Relaxed structures: amorphous Ta50Bi35Te15 oxide

A learned potential made each cell by melting and quenching, and DFT then relaxed it at 0 K.

A cell of the glass, with its volume free (Bi12O68Ta16Te5), relaxed in r2SCAN+rVV10:
101
Lattice="11.6015 0 0 0 11.6015 0 0 0 11.6015" pbc="T T T"
O 4.149 3.84 0.083
Bi 10.319 6.501 0.109
Bi 6.29 8.076 0.12
O 10.019 8.672 0.199
O 9.263 2.501 0.332
Ta 2.406 8.308 0.326
O 11.507 11.316 0.338
O 8.316 6.236 0.509
O 4.263 8.759 0.636
O 5.561 6.105 0.743
O 8.837 11.259 0.785
Ta 8.043 1.342 1.21
O 6.865 3.123 1.207
Ta 4.959 2.55 1.337
Ta 3.775 5.416 1.334
O 2.251 10.253 1.251
Bi 4.762 10.75 1.55
O 6.198 0.899 1.716
O 1.968 4.692 1.72
O 1.453 7.719 1.749
Bi 7.269 5.159 2.044
Te 0.812 11.199 2.035
O 3.709 1.677 2.521
O 4.81 4.078 2.503
O 0.012 2.99 2.612
O 10.738 6.793 2.571
O 6.021 9.222 2.646
O 11.439 9.697 2.612
O 8.814 1.554 2.893
O 3.807 6.517 2.86
O 9.167 4.291 2.995
O 8.119 7.484 3.225
Ta 1.164 4.345 3.416
Ta 0.341 7.956 3.411
Ta 10.033 2.794 3.779
O 1.23 6.176 4.007
Ta 6.861 8.503 4.167
O 1.43 10.89 4.264
O 2.686 3.95 4.359
O 2.304 8.43 4.425
O 10.976 1.162 4.522
Bi 9.521 6.288 4.519
O 4.162 11.298 4.543
Bi 3.874 2.058 4.647
O 11.3 4.096 4.843
Bi 3.28 6.494 4.886
O 5.658 7.206 4.918
O 10.928 7.975 4.973
O 7.174 10.049 5.191
O 7.275 4.91 5.345
Ta 2.979 10.054 5.283
O 9.055 2.912 5.493
O 2.011 1.656 5.597
Ta 0.602 0.375 5.68
O 8.004 7.538 5.824
O 6.296 1.994 5.974
O 4.212 9.182 6.446
Ta 7.471 3.286 6.5
Ta 6.646 6.348 6.563
O 11.016 10.699 6.647
Bi 6.008 11.224 6.566
O 2.038 10.745 6.744
O 9.818 5.799 7.023
O 1.147 5.392 7.096
Bi 11.154 3.921 7.159
O 0.018 1.388 7.407
O 5.05 6.85 7.414
O 6.381 4.606 7.562
Te 9.4 7.431 7.904
O 7.452 0.249 7.984
Te 10.22 0.221 8.065
O 8.449 2.915 8.126
O 2.647 7.366 8.196
O 7.63 6.841 8.262
Ta 4.49 8.502 8.404
O 6.014 9.708 8.406
O 3.415 4.613 8.544
Bi 1.246 9.116 8.496
Te 1.86 5.555 8.85
O 4.947 0.296 9.035
O 0.927 3.629 9.069
O 3.192 9.696 9.143
O 5.322 2.831 9.336
O 11.035 10.618 9.384
O 10.216 7.051 9.532
Bi 5.393 4.992 9.569
O 10.247 1.501 9.719
Te 3.919 1.697 9.685
Ta 6.807 11.23 9.695
O 5.193 7.656 9.931
O 8.453 10.232 9.948
Ta 8.554 2.976 10.066
O 10.114 4.167 10.237
O 7.356 4.267 10.362
O 7.445 1.27 10.59
O 1.136 8.584 10.595
Bi 0.001 2.759 10.803
Ta 9.984 10.347 11.145
O 6.027 10.475 11.316
O 4.269 1.253 11.5
O 2.991 6.522 11.502

A cell of the glass, with its volume free (Bi11O69Ta17Te5), relaxed in r2SCAN+rVV10:
102
Lattice="11.6192 0 0 0 11.6192 0 0 0 11.6192" pbc="T T T"
Bi 3.001 0.717 0.06
Ta 8.513 8.013 0.233
O 9.056 6.126 0.433
O 10.233 8.699 0.386
O 7.365 9.563 0.435
Te 5.251 5.47 0.508
Ta 0.519 9.471 0.475
O 3.232 3.632 0.671
O 2.135 10.41 0.727
Ta 10.931 2.689 0.929
O 4.802 11.21 1.012
Ta 6.644 11.215 1.236
O 9.121 3.452 1.32
O 11.086 10.923 1.272
O 8.664 0.16 1.511
O 0.735 3.739 1.696
O 1.02 8.048 1.671
O 6.328 4.974 1.956
O 6.636 1.446 2.072
O 2.69 0.993 2.299
O 8.036 7.788 2.264
Bi 8.566 5.474 2.405
O 10.483 1.818 2.593
Ta 8.407 1.892 2.651
O 6.77 10.28 2.906
Bi 3.349 10.671 2.925
Bi 2.453 3.242 2.994
Ta 0.834 6.711 3.036
O 10.85 5.762 3.113
O 2.276 5.613 3.165
O 7.906 3.443 3.741
Ta 7.565 8.793 3.825
O 8.491 0.834 4.142
O 5.381 8.48 4.109
O 1.608 10.191 4.183
Bi 5.86 3.607 4.3
O 9.199 9.542 4.34
O 0.773 7.738 4.549
O 0.967 3.142 4.607
Bi 10.325 11.443 4.605
O 7.546 7.017 4.72
O 4.284 11.41 4.778
Bi 10.607 3.945 4.858
O 3.458 2.52 5.116
O 6.112 1.97 5.669
Te 5.088 9.022 5.846
Ta 1.386 9.228 5.761
O 7.069 9.405 5.831
O 10.232 2.074 6.03
O 6.402 4.722 5.986
O 3.083 7.961 6.009
Ta 4.51 1.15 6.057
O 0.087 5.188 6.295
O 9.204 5.34 6.337
O 11.545 10.351 6.293
Ta 7.502 6.153 6.441
O 9.146 11.357 6.529
Bi 1.972 3.298 6.639
O 3.28 5.027 6.675
O 5.482 7.341 6.771
O 9.057 7.787 6.91
O 2.565 10.364 6.882
O 0.338 7.951 7.064
Ta 10.7 6.575 7.18
Ta 8.579 9.693 7.196
Ta 3.526 6.685 7.476
O 5.046 11.529 7.528
O 3.562 2.036 7.553
Ta 9.566 1.582 7.72
O 7.781 1.166 8.33
O 7.29 6.12 8.328
O 7.287 10.066 8.431
O 11.047 0.625 8.455
Ta 3.631 10.448 8.527
O 9.748 3.184 8.558
O 3.535 8.546 8.642
O 9.972 9.733 8.573
Te 0.087 10.45 8.602
O 1.972 6.5 8.684
Bi 4.779 3.607 8.944
O 10.604 6.088 8.937
O 4.582 6.108 8.968
Ta 6.366 0.238 9.321
Bi 6.285 7.708 9.41
O 2.695 3.715 9.626
O 2.414 11.285 9.588
O 5.209 1.637 9.727
O 5.092 10.443 9.813
O 8.367 7.885 10.018
Bi 9.355 4.794 10.104
Te 2.447 7.204 10.378
O 1.024 8.424 10.458
O 11.522 10.681 10.527
O 5.792 4.209 10.875
O 7.161 0.273 11.001
O 11.124 4.07 11.087
Ta 1.74 3.858 11.238
O 10.121 1.444 11.264
O 1.58 5.824 11.341
O 1.057 2.03 11.496
O 6.376 6.898 11.499
Te 9.697 11.267 11.566

A cell of the glass, with its volume free (Bi12O68Ta16Te5), relaxed in r2SCAN+rVV10:
101
Lattice="11.5208 0 0 0 11.5208 0 0 0 11.5208" pbc="T T T"
O 6.585 8.272 0.077
O 1.105 1.811 0.158
O 2.506 3.801 0.17
Te 9.037 3.862 0.179
Ta 6.232 1.151 0.299
O 1.503 6.284 0.308
O 4.212 6.32 0.304
O 6.857 5.414 0.39
O 10.599 7.595 0.409
O 4.406 1.58 0.804
O 10.784 4.306 0.841
O 6.141 10.867 0.805
Ta 0.113 11.398 1.246
Ta 3.039 5.403 1.382
O 2.082 0.121 1.511
Ta 2.696 2.11 1.497
Ta 0.75 7.759 1.466
O 8.612 9.566 1.482
O 7.169 1.849 1.791
Bi 6.445 6.892 1.852
O 10.441 0.833 2.144
O 3.84 3.78 2.1
O 11.492 9.716 2.089
O 2.473 8.415 2.302
O 1.225 2.995 2.617
Bi 3.485 10.261 2.637
O 1.727 6.135 2.671
O 4.176 6.085 2.92
O 8.379 6.947 2.854
O 11.113 7.343 2.916
Bi 11.209 4.69 2.993
O 3.124 1.641 3.352
Bi 9.623 8.771 3.355
O 8.977 4.206 3.497
Bi 8.112 1.662 3.7
O 2.012 10.666 3.988
Ta 2.89 7.192 4.084
O 6.518 5.707 4.226
Bi 4.758 4.321 4.261
O 3.945 8.737 4.41
O 6.189 2.299 4.498
Ta 1.663 2.437 4.529
Ta 8.346 5.64 4.532
O 2.546 4.135 4.71
O 7.215 11.252 4.684
O 11.379 3.419 4.766
O 0.351 0.992 4.952
Bi 5.029 0.579 5.087
O 9.508 7.082 5.139
O 1.445 7.138 5.205
O 11.273 9.673 5.364
O 3.867 6.197 5.528
Ta 1.186 10.775 5.637
O 2.887 1.255 5.748
O 9.143 0.746 6.014
O 8.43 4.784 6.24
Bi 10.754 2.137 6.549
Ta 7.871 10.971 6.509
O 1.422 2.888 6.642
O 2.498 9.844 6.602
Bi 2.189 5.243 6.692
O 8.793 9.405 6.727
Bi 10.533 8.024 6.809
O 5.877 10.471 6.82
Bi 4.098 8.482 6.886
O 5.025 1.391 7.12
O 0.704 0.387 7.315
O 3.792 3.803 7.449
Ta 3.011 2.105 7.545
O 2.562 7.209 7.878
O 9.41 6.57 8.012
O 7.46 0.409 8.211
O 8.777 2.995 8.246
Ta 8.511 4.984 8.221
O 6.758 5.308 8.538
Ta 5.157 11.405 8.508
O 3.316 0.462 8.568
O 11.48 9.735 8.732
O 10.203 0.725 8.848
O 4.107 9.642 8.827
O 1.844 2.461 9.181
Te 0.414 11.506 9.174
O 1.97 5.127 9.386
O 5.171 7.197 9.437
O 0.2 7.283 9.42
Ta 8.507 1.567 9.495
O 6.313 9.913 9.749
Te 2.05 6.976 9.765
O 5.461 0.902 10.015
O 9.154 4.903 10.127
O 9.04 9.099 10.206
Bi 5.498 5.14 10.269
Te 4.939 8.768 10.443
Te 0.971 3.458 10.52
Ta 10.91 8.759 10.486
O 7.231 2.603 10.592
O 9.827 2.366 10.789
O 8.03 0.226 10.936
O 10.903 10.786 11.085
O 1.15 8.938 11.396
Ta 7.766 9.872 11.422

A cell of the glass, with its volume free (Bi11O69Ta17Te5), relaxed in r2SCAN+rVV10:
102
Lattice="11.6692 0 0 0 11.6692 0 0 0 11.6692" pbc="T T T"
O 4.239 2.393 0.046
Bi 6.236 1.285 0.123
O 8.909 1.095 0.194
O 1.782 6.027 0.195
O 8.065 10.224 0.215
O 9.273 7.696 0.283
O 6.165 8.282 0.374
Bi 9.702 3.096 0.617
O 0.663 10.284 0.944
Bi 3.194 4.327 0.97
Ta 2.304 11.041 1.01
O 5.494 11.171 1.077
O 7.559 3.077 1.348
Te 9.405 11.394 1.406
Ta 6.616 9.666 1.494
O 7.941 5.855 1.77
O 1.034 3.643 1.935
O 2.049 1.011 2.038
O 11.117 6.902 2.051
Ta 9.157 7.229 2.154
O 3.347 7.374 2.303
O 10.15 1.364 2.449
O 7.796 11.404 2.422
O 8.093 8.725 2.539
O 3.056 10.189 2.582
Te 7.477 4.086 2.938
O 9.424 4.056 2.956
O 5.545 9.1 3.073
Ta 1.628 2.439 3.181
Te 0.816 6.44 3.258
Te 3.707 8.695 3.522
O 3.15 3.498 3.61
O 5.26 1.92 4.025
O 7.883 2.426 4.021
Ta 9.913 2.308 4.124
O 9.349 6.882 4.096
O 0.845 8.116 4.095
Bi 6.301 0.088 4.317
O 0.127 2.588 4.326
O 10.145 9.909 4.586
O 11.517 5.555 4.65
O 2.442 1.371 4.904
O 4.438 10.624 5.135
O 7.856 5.143 5.166
Bi 7.342 7.691 5.247
O 9.775 0.842 5.251
Ta 4.027 2.756 5.255
O 1.565 10.445 5.266
Ta 11.655 9.406 5.508
O 9.772 3.61 5.648
Ta 9.792 5.563 5.573
O 7.834 9.68 5.756
Ta 3.04 11.494 5.939
O 5.272 3.992 6.017
O 7.383 0.555 6.124
Ta 9.111 10.975 6.215
Bi 7.367 3.303 6.273
O 2.673 3.729 6.301
O 4.356 1.284 6.542
O 8.931 7.104 6.644
O 11.498 7.906 6.678
O 5.859 7.689 6.923
O 10.894 10.523 6.881
Bi 0.627 2.986 7.316
O 10.544 5.381 7.393
O 2.789 10.988 7.709
Bi 3.682 4.97 7.775
O 5.875 10.436 7.797
O 7.876 4.318 8.059
O 8.707 11.169 8.105
Bi 6.074 0.798 8.158
Ta 10.385 7.318 8.177
O 1.505 4.646 8.417
O 10.435 2.839 8.5
Ta 5.732 8.702 8.455
O 1.779 1.867 8.724
O 4.245 3.277 8.934
Ta 9.444 4.295 9.099
O 9.866 8.889 9.055
O 3.991 9.09 9.138
O 9.162 6.302 9.366
O 0.184 6.982 9.389
O 4.312 0.548 9.553
O 2.94 6.282 9.596
O 7.378 8.81 9.56
O 1.188 9.905 9.601
Ta 2.882 10.639 9.645
O 5.476 7.058 9.653
Ta 8.552 10.404 9.847
O 7.093 0.062 10.028
Ta 3.13 2.164 10.011
Ta 1.086 5.399 10.206
O 11.063 4.629 10.451
O 8.5 3.726 10.623
O 10.211 10.757 10.698
O 2.137 3.681 10.829
Bi 7.539 6.782 10.916
Te 4.002 7.136 10.943
Bi 11.468 9.018 10.939
O 2.263 0.473 10.974
O 3.277 9.925 11.456
O 4.74 5.56 11.655

A cell of the glass, with its volume free (Bi12O68Ta16Te5), relaxed in r2SCAN+rVV10:
101
Lattice="11.5708 0 0 0 11.5708 0 0 0 11.5708" pbc="T T T"
O 3.55 0.291 0.094
O 6.088 1.404 0.242
Ta 2.863 7.025 0.241
O 8.462 7.812 0.154
Te 6.51 4.069 0.335
O 9.995 5.383 0.404
O 4.088 8.977 0.442
Ta 10.152 7.41 0.685
O 8.241 3.459 0.805
O 6.486 5.856 0.954
Ta 6.728 11.386 1.036
O 3.965 2.973 1.151
O 8.52 0.466 1.272
O 1.588 8.058 1.325
O 10.572 9.303 1.28
Ta 0.849 9.786 1.716
O 3.789 6.356 1.799
Te 0.528 2.061 1.887
O 11.562 0.196 1.951
O 5.929 7.821 2.034
O 5.264 11.476 2.301
O 11.011 6.773 2.398
O 7.442 10.023 2.415
O 2.553 10.503 2.394
O 6.194 4.082 2.477
Ta 5.46 5.904 2.733
Bi 9.539 10.911 2.885
O 10.687 2.605 2.967
O 8.66 7.579 2.994
Bi 8.421 3.084 3.125
O 1.857 2.157 3.196
Ta 7.087 8.448 3.515
Ta 4.028 10.649 3.501
Bi 4.161 2.685 3.595
O 0.334 9.642 3.594
Bi 2.057 5.819 3.69
O 4.184 4.985 3.96
O 8.853 4.997 4.031
Ta 10.034 6.448 3.979
O 5.226 9.308 3.985
O 6.227 6.774 4.238
O 8.649 0.881 4.306
O 6.484 2.406 4.487
O 11.559 5.38 4.491
O 4.294 0.58 4.614
O 2.503 7.666 4.566
O 7.739 9.205 5.143
O 2.997 10.086 5.23
O 10.148 7.843 5.28
Te 7.026 0.866 5.425
O 3.119 2.574 5.634
Bi 0.971 9.176 5.553
O 2.142 5.157 5.827
Bi 4.284 8.247 5.82
Bi 0.343 4.006 6.159
O 9.887 10.382 6.435
O 0.846 11.394 6.37
Bi 3.462 0.551 6.608
Te 10.681 0.488 6.705
O 8.023 6.908 6.699
Ta 8.824 8.597 6.678
O 8.003 1.644 6.852
O 5.186 10.373 6.919
O 5.413 1.635 6.977
Bi 3.669 4.175 6.967
O 10.886 5.537 7.09
O 4.916 6.396 7.532
O 2.86 8.272 7.509
O 6.746 4.082 7.73
O 1.78 3.451 7.958
O 7.585 9.378 7.983
O 10.162 8.118 8.057
Ta 6.661 2.287 8.344
Bi 7.091 6.048 8.408
O 10.751 0.598 8.571
Ta 5.947 10.244 8.593
Te 11.045 6.591 8.729
O 2.694 5.6 8.829
Ta 3.759 7.248 8.819
O 6.782 0.334 8.991
O 5.309 8.45 9.154
O 9.428 5.698 9.264
O 4.072 10.733 9.344
O 8.336 2.516 9.456
O 5.191 2.58 9.6
Ta 1.673 4.209 9.776
O 11.393 4.253 9.827
Bi 9.341 0.809 10.244
O 2.518 8.243 10.186
O 7.572 4.79 10.439
O 2.532 2.717 10.476
Ta 9.491 4.156 10.709
O 4.369 6.523 10.673
O 11.095 7.517 10.702
Ta 3.142 10.105 10.878
Ta 4.211 1.972 11.24
O 10.308 2.432 11.173
O 6.574 10.233 11.165
O 1.89 5.491 11.314
Bi 6.296 7.916 11.452
O 1.362 10.393 11.472

A cell of the glass, with its volume free (Bi11O69Ta17Te5), relaxed in r2SCAN+rVV10:
102
Lattice="11.6109 0 0 0 11.6109 0 0 0 11.6109" pbc="T T T"
O 6.69 8.017 0.019
O 11.271 6.135 0.336
O 6.007 0.267 0.422
O 4.65 9.56 0.367
O 2.094 7.489 0.463
Te 0.256 7.913 0.509
Ta 9.732 1.88 0.68
O 7.903 2.524 0.771
O 9.943 3.986 0.837
O 6.696 5.105 0.759
O 1.966 10.086 0.882
Ta 6.07 1.971 1.031
O 9.35 0.121 1.126
Ta 0.294 4.318 1.186
O 11.574 2.319 1.324
Ta 6.437 6.772 1.422
O 4.552 7.146 1.407
Ta 3.41 8.706 1.384
O 7.332 10.126 1.85
O 8.304 7.18 2.107
O 4.699 2.723 2.165
Te 3.626 4.537 2.288
O 2.036 3.539 2.411
O 0.175 8.178 2.353
O 6.951 1.308 2.769
O 0.09 5.125 2.838
Ta 8.253 11.414 2.855
O 9.481 1.718 3.026
O 2.666 6.298 3.229
O 3.566 9.176 3.181
O 6.247 6.515 3.379
Bi 7.964 3.198 3.588
O 9.781 10.595 3.737
Bi 11.514 2.321 3.846
O 3.073 0.026 4.011
Ta 8.069 6.972 3.973
O 4.28 4.462 4.07
Bi 0.615 6.949 4.068
O 9.928 6.622 4.459
O 7.289 11 4.461
Bi 3.573 2.056 4.596
O 9.992 3.625 4.706
Bi 4.01 6.611 4.888
O 7.493 8.357 5.041
Ta 3.289 10.054 4.998
O 7.905 5.331 5.06
O 11.345 0.696 5.234
O 7.407 2.324 5.377
O 2.493 8.339 5.417
O 11.492 9.025 5.55
Ta 10.512 10.575 5.503
O 5.015 9.802 5.666
O 1.721 2.237 5.778
Ta 9.786 5.117 5.873
Ta 6.925 9.986 6.052
O 2.675 5.556 6.232
O 4.766 1.639 6.274
O 0.012 5.321 6.303
O 8.891 10.495 6.391
O 2.294 10.915 6.47
Ta 6.53 1.95 6.975
Ta 0.898 1.126 7.113
O 9.263 6.807 7.076
O 6.545 11.561 7.164
O 9.079 4.179 7.316
Bi 6.854 6.08 7.323
O 4.865 7.023 7.423
O 11.457 11.08 7.356
O 6.262 3.907 7.481
Ta 1.466 5.594 7.61
O 7.241 9.007 7.715
Bi 1.196 9.334 7.665
O 11.095 2.217 7.792
O 8.221 1.77 8.047
O 0.114 6.928 8.388
O 1.584 4.022 8.505
O 3.656 9.248 8.513
O 2.013 1.158 8.572
O 10.167 9.095 8.551
O 2.477 6.853 8.732
O 5.567 1.977 8.83
Ta 9.591 2.902 8.799
Te 9.937 7.28 8.766
Bi 8.349 10.594 8.813
Bi 4.464 11.454 8.754
Te 4.187 7.546 9.089
O 6.71 5.713 9.4
Ta 5.967 3.8 9.503
O 4.217 4.616 9.491
O 10.247 4.524 9.598
O 1.248 9.985 9.843
O 6.135 10.551 9.782
O 7.898 3.525 9.973
Bi 2.747 3.173 10.082
O 10.006 1.793 10.431
O 3.444 0.148 10.71
O 8.371 9.882 10.864
Bi 8.757 5.204 11.08
Te 1.665 11.312 11.068
O 5.391 2.975 11.174
O 1.651 4.377 11.488
Ta 6.656 9.973 11.598
